Relaxed structures: Sr2Pd3

In Sr2Pd3, one Sr atom in 12 was replaced by Ca, Ba or Ta. All runs used one cell of 30 atoms, in which the atoms and the lattice relaxed.

Sr2Pd3 (C2/c), relaxed in r2SCAN:
{"group": "C2/c", "cell": {"a": 5.592, "b": 10.093, "c": 8.299, "beta": 90.01}, "sites": [["Pd", "4d", 0.25, 0.25, 0.5], ["Pd", "4e", 0, 0.1522, 0.75], ["Pd", "4e", 0, 0.3478, 0.25], ["Sr", "8f", 0.25, 0.4048, 0.9037]]}

Sr2Pd3 (C2/c), relaxed in PBEsol:
{"group": "C2/c", "cell": {"a": 5.516, "b": 10.004, "c": 8.228, "beta": 90.02}, "sites": [["Pd", "4d", 0.25, 0.25, 0.5], ["Pd", "4e", 0, 0.1519, 0.75], ["Pd", "4e", 0, 0.3481, 0.25], ["Sr", "8f", 0.25, 0.0955, 0.0962]]}

Sr2Pd3 (C2/c), relaxed in HSE06:
{"group": "C2/c", "cell": {"a": 5.651, "b": 10.061, "c": 8.339, "beta": 90.02}, "sites": [["Pd", "4d", 0.25, 0.25, 0.5], ["Pd", "4e", 0, 0.1504, 0.75], ["Pd", "4e", 0, 0.3496, 0.25], ["Sr", "8f", 0.25, 0.4045, 0.9034]]}

Ca substituting for Sr in Sr2Pd3 (C2/c), 1 in 12, relaxed in r2SCAN:
30
Lattice="8.3729 5.0242 0.0115 8.3727 -5.0239 -0.0097 5.581 -0.0173 -8.2835" pbc="T T T"
Pd 13.965 -5.029 -8.283
Pd 11.152 -0.008 -8.263
Sr 11.143 -3.487 -7.467
Sr 8.37 1.532 -7.479
Sr 13.976 1.537 -7.458
Pd 6.986 -1.049 -6.206
Pd 9.756 -1.049 -6.199
Pd 12.564 -0.993 -6.203
Pd 15.367 -0.97 -6.201
Pd 18.125 -0.969 -6.201
Pd 12.555 4.032 -6.199
Sr 13.965 -3.479 -4.948
Sr 11.152 1.544 -4.943
Ca 16.745 1.538 -4.917
Pd 11.147 -4.976 -4.177
Pd 13.978 0.046 -4.164
Pd 8.366 -0.048 -4.131
Sr 5.596 -1.581 -3.369
Sr 11.147 -1.581 -3.361
Sr 8.374 3.48 -3.343
Pd 9.755 -4.039 -2.099
Pd 4.184 0.969 -2.071
Pd 6.974 0.978 -2.067
Pd 9.766 0.981 -2.08
Pd 12.563 0.973 -2.079
Pd 15.366 0.987 -2.082
Sr 8.366 -1.556 -0.8
Sr 13.957 -1.556 -0.798
Sr 11.168 3.459 -0.79
Pd 11.163 -0.001 -0.009

Ca substituting for Sr in Sr2Pd3 (C2/c), 1 in 12, relaxed in PBEsol:
30
Lattice="8.2609 4.9814 0.011 8.2608 -4.9812 -0.0088 5.5062 -0.0163 -8.2122" pbc="T T T"
Pd 5.517 -0.007 -8.205
Pd 11.004 -0.008 -8.194
Sr 10.996 -3.458 -7.405
Sr 8.258 1.517 -7.414
Sr 13.786 1.522 -7.397
Pd 6.89 -1.04 -6.153
Pd 12.396 -0.988 -6.15
Pd 9.628 -1.04 -6.147
Pd 15.159 -0.968 -6.149
Pd 17.884 -0.966 -6.148
Pd 12.387 3.995 -6.146
Sr 13.78 -3.452 -4.905
Sr 11.001 1.528 -4.9
Ca 16.521 1.522 -4.876
Pd 10.999 -4.934 -4.14
Pd 8.255 -0.052 -4.094
Pd 13.789 0.046 -4.128
Sr 5.517 -1.563 -3.337
Sr 11.002 -1.562 -3.331
Sr 8.262 3.452 -3.312
Pd 9.627 -4 -2.078
Pd 4.128 0.967 -2.053
Pd 9.636 0.976 -2.062
Pd 12.394 0.97 -2.06
Pd 15.158 0.982 -2.063
Pd 6.881 0.973 -2.05
Sr 8.255 -1.54 -0.793
Sr 13.77 -1.54 -0.79
Sr 11.018 3.433 -0.782
Pd 11.014 0.004 -0.005

Ca substituting for Sr in Sr2Pd3 (C2/c), 1 in 12, relaxed in HSE06:
30
Lattice="8.4621 5.0091 0.0113 8.462 -5.0089 -0.0087 5.64 -0.0162 -8.3222" pbc="T T T"
Pd 14.115 -5.009 -8.318
Pd 11.27 -0.002 -8.301
Sr 11.261 -3.479 -7.496
Sr 8.459 1.526 -7.511
Sr 14.124 1.529 -7.489
Pd 7.06 -1.062 -6.235
Pd 9.861 -1.061 -6.228
Pd 12.697 -1.008 -6.233
Pd 15.53 -0.988 -6.23
Pd 18.317 -0.987 -6.23
Pd 12.689 4.001 -6.229
Sr 14.113 -3.471 -4.973
Sr 11.272 1.537 -4.968
Ca 16.923 1.536 -4.947
Pd 11.266 -4.961 -4.198
Pd 14.126 0.047 -4.184
Pd 8.455 -0.055 -4.147
Sr 5.657 -1.575 -3.382
Sr 11.264 -1.574 -3.374
Sr 8.463 3.474 -3.357
Pd 9.859 -4.01 -2.107
Pd 4.229 0.986 -2.082
Pd 7.048 0.994 -2.077
Pd 9.87 0.996 -2.09
Pd 12.695 0.988 -2.089
Pd 15.529 1 -2.09
Sr 8.455 -1.549 -0.807
Sr 14.105 -1.548 -0.804
Sr 11.288 3.452 -0.797
Pd 11.281 0.005 -0.005

Ba substituting for Sr in Sr2Pd3 (C2/c), 1 in 12, relaxed in r2SCAN:
30
Lattice="8.3978 5.0667 -0.0035 8.3975 -5.0663 0.0052 5.5976 0.0073 -8.3165" pbc="T T T"
Sr 11.207 -3.494 -7.54
Sr 8.4 1.58 -7.522
Sr 13.982 1.576 -7.54
Pd 9.803 -0.951 -6.239
Pd 12.588 -0.991 -6.238
Pd 15.381 -1.001 -6.244
Pd 18.209 -1.003 -6.244
Pd 6.994 -0.949 -6.236
Pd 12.603 4.077 -6.241
Sr 13.981 -3.49 -4.954
Sr 11.209 1.577 -4.956
Ba 16.796 1.577 -4.968
Pd 8.401 0.08 -4.179
Pd 13.974 -0.04 -4.136
Pd 11.215 5.019 -4.137
Sr 8.395 3.486 -3.361
Sr 5.592 -1.546 -3.34
Sr 11.205 -1.545 -3.339
Pd 9.806 -4.076 -2.061
Pd 4.202 1 -2.077
Pd 7 0.989 -2.075
Pd 9.797 0.993 -2.069
Pd 12.593 1 -2.071
Pd 15.383 0.987 -2.064
Sr 8.4 -1.569 -0.784
Sr 13.998 -1.571 -0.8
Sr 11.193 3.511 -0.813
Pd 5.603 -0.012 -0.009
Pd 11.198 -0.03 -0.011
Pd 8.392 5.053 -0.009

Ba substituting for Sr in Sr2Pd3 (C2/c), 1 in 12, relaxed in PBEsol:
30
Lattice="8.2826 5.0195 -0.0015 8.2824 -5.0192 0.0036 5.5206 0.0044 -8.2404" pbc="T T T"
Sr 11.051 -3.469 -7.468
Sr 8.284 1.559 -7.452
Sr 13.793 1.554 -7.466
Pd 6.899 -0.954 -6.177
Pd 9.666 -0.956 -6.179
Pd 12.416 -0.988 -6.18
Pd 15.173 -0.994 -6.184
Pd 17.956 -0.996 -6.185
Pd 12.429 4.033 -6.182
Sr 13.789 -3.462 -4.909
Sr 11.056 1.558 -4.911
Ba 16.565 1.558 -4.923
Pd 13.786 -0.036 -4.099
Pd 8.285 0.078 -4.141
Pd 11.058 4.977 -4.1
Sr 5.519 -1.533 -3.312
Sr 11.047 -1.531 -3.31
Sr 8.28 3.458 -3.331
Pd 4.144 0.993 -2.057
Pd 6.903 0.984 -2.055
Pd 9.663 0.988 -2.051
Pd 12.421 0.994 -2.053
Pd 9.668 -4.034 -2.047
Pd 15.176 0.982 -2.048
Sr 8.283 -1.551 -0.778
Sr 13.806 -1.553 -0.794
Sr 11.04 3.479 -0.804
Pd 5.524 -0.011 -0.006
Pd 11.044 -0.031 -0.013
Pd 8.28 5.009 -0.004

Ba substituting for Sr in Sr2Pd3 (C2/c), 1 in 12, relaxed in HSE06:
30
Lattice="8.4862 5.0511 -0.0024 8.4858 -5.0506 0.0045 5.6562 0.0059 -8.3534" pbc="T T T"
Sr 11.328 -3.487 -7.572
Sr 8.487 1.57 -7.551
Sr 14.126 1.567 -7.57
Pd 7.067 -0.971 -6.262
Pd 9.905 -0.974 -6.264
Pd 12.721 -1.007 -6.265
Pd 15.543 -1.014 -6.271
Pd 18.4 -1.015 -6.271
Pd 12.734 4.046 -6.267
Sr 14.129 -3.483 -4.98
Sr 11.326 1.569 -4.982
Ba 16.973 1.567 -4.992
Pd 14.123 -0.037 -4.155
Pd 8.489 0.085 -4.2
Pd 11.331 5.006 -4.154
Sr 8.483 3.478 -3.371
Sr 5.647 -1.538 -3.349
Sr 11.326 -1.536 -3.348
Pd 9.908 -4.043 -2.072
Pd 4.245 1.015 -2.084
Pd 7.073 1.004 -2.083
Pd 9.9 1.008 -2.078
Pd 12.727 1.016 -2.079
Pd 15.547 1.004 -2.075
Sr 8.489 -1.56 -0.792
Sr 14.145 -1.563 -0.807
Sr 11.309 3.502 -0.818
Pd 5.661 -0.019 -0.01
Pd 11.316 -0.035 -0.013
Pd 8.482 5.033 -0.01

Ta substituting for Sr in Sr2Pd3 (C2/c), 1 in 12, relaxed in r2SCAN:
30
Lattice="8.2456 5.075 0.115 8.2365 -5.06 -0.111 5.4921 -0.1816 -8.2457" pbc="T T T"
Pd 5.53 -0.185 -8.182
Pd 10.916 -0.212 -8.195
Sr 10.813 -3.69 -7.506
Sr 8.243 1.28 -7.467
Sr 13.909 1.346 -7.385
Pd 15.155 -1.2 -6.265
Pd 17.817 -1.188 -6.251
Pd 6.863 -1.411 -6.071
Pd 9.606 -1.415 -6.052
Pd 12.399 -1.056 -6.097
Pd 12.325 4.003 -5.989
Sr 13.77 -3.632 -5.068
Sr 10.946 1.418 -4.966
Pd 10.596 -4.612 -4.531
Ta 8.246 -3.226 -4.469
Pd 14.167 0.465 -4.42
Pd 8.222 -0.626 -3.862
Sr 5.318 -1.6 -3.338
Sr 11.155 -1.604 -3.284
Sr 8.244 3.536 -3.344
Pd 9.538 -4.003 -2.218
Pd 12.432 0.93 -2.174
Pd 4.06 0.881 -2.121
Pd 6.845 0.947 -2.074
Pd 9.608 0.977 -2.143
Pd 15.164 1.079 -2.073
Sr 8.183 -1.578 -0.801
Sr 13.846 -1.616 -0.735
Sr 10.931 3.466 -0.695
Pd 11.021 -0.215 -0.204

Ta substituting for Sr in Sr2Pd3 (C2/c), 1 in 12, relaxed in PBEsol:
30
Lattice="8.1705 5.0074 0.1104 8.1596 -4.9895 -0.1087 5.4425 -0.1744 -8.1646" pbc="T T T"
Pd 5.489 -0.194 -8.114
Pd 10.811 -0.204 -8.109
Sr 10.755 -3.63 -7.452
Sr 8.165 1.278 -7.385
Sr 13.742 1.341 -7.343
Pd 15.018 -1.146 -6.187
Pd 17.648 -1.124 -6.168
Pd 6.791 -1.404 -6.008
Pd 9.525 -1.404 -5.989
Pd 12.283 -1.042 -6.036
Pd 12.217 3.952 -5.938
Sr 13.657 -3.574 -5.011
Sr 10.836 1.413 -4.923
Pd 10.556 -4.542 -4.476
Ta 8.169 -3.23 -4.47
Pd 13.98 0.463 -4.376
Pd 8.144 -0.621 -3.833
Sr 5.268 -1.574 -3.299
Sr 11.047 -1.575 -3.261
Sr 8.172 3.477 -3.281
Pd 9.457 -3.945 -2.203
Pd 12.311 0.921 -2.16
Pd 4.025 0.88 -2.092
Pd 6.779 0.922 -2.052
Pd 9.52 0.954 -2.131
Pd 15.026 1.065 -2.069
Sr 8.122 -1.559 -0.792
Sr 13.692 -1.586 -0.736
Sr 10.844 3.409 -0.67
Pd 10.918 -0.171 -0.181

Ta substituting for Sr in Sr2Pd3 (C2/c), 1 in 12, relaxed in HSE06:
30
Lattice="8.3178 5.0793 0.1204 8.3039 -5.0566 -0.1149 5.5377 -0.1859 -8.2788" pbc="T T T"
Pd 5.582 -0.19 -8.208
Pd 10.995 -0.222 -8.224
Sr 10.886 -3.702 -7.546
Sr 8.314 1.269 -7.491
Sr 14.042 1.337 -7.415
Pd 15.281 -1.228 -6.297
Pd 17.967 -1.211 -6.278
Pd 6.926 -1.442 -6.072
Pd 9.68 -1.447 -6.054
Pd 12.5 -1.067 -6.107
Pd 12.431 3.989 -5.993
Sr 13.871 -3.63 -5.098
Sr 11.051 1.422 -4.988
Pd 10.639 -4.565 -4.577
Ta 8.318 -3.225 -4.474
Pd 14.335 0.512 -4.46
Pd 8.293 -0.65 -3.86
Sr 8.311 3.541 -3.365
Sr 5.374 -1.594 -3.339
Sr 11.239 -1.591 -3.282
Pd 9.612 -3.975 -2.234
Pd 12.547 0.944 -2.198
Pd 9.693 1.001 -2.155
Pd 4.085 0.89 -2.14
Pd 6.898 0.962 -2.08
Pd 15.302 1.104 -2.084
Sr 8.25 -1.57 -0.799
Sr 13.966 -1.613 -0.734
Sr 11.018 3.481 -0.709
Pd 11.119 -0.229 -0.219
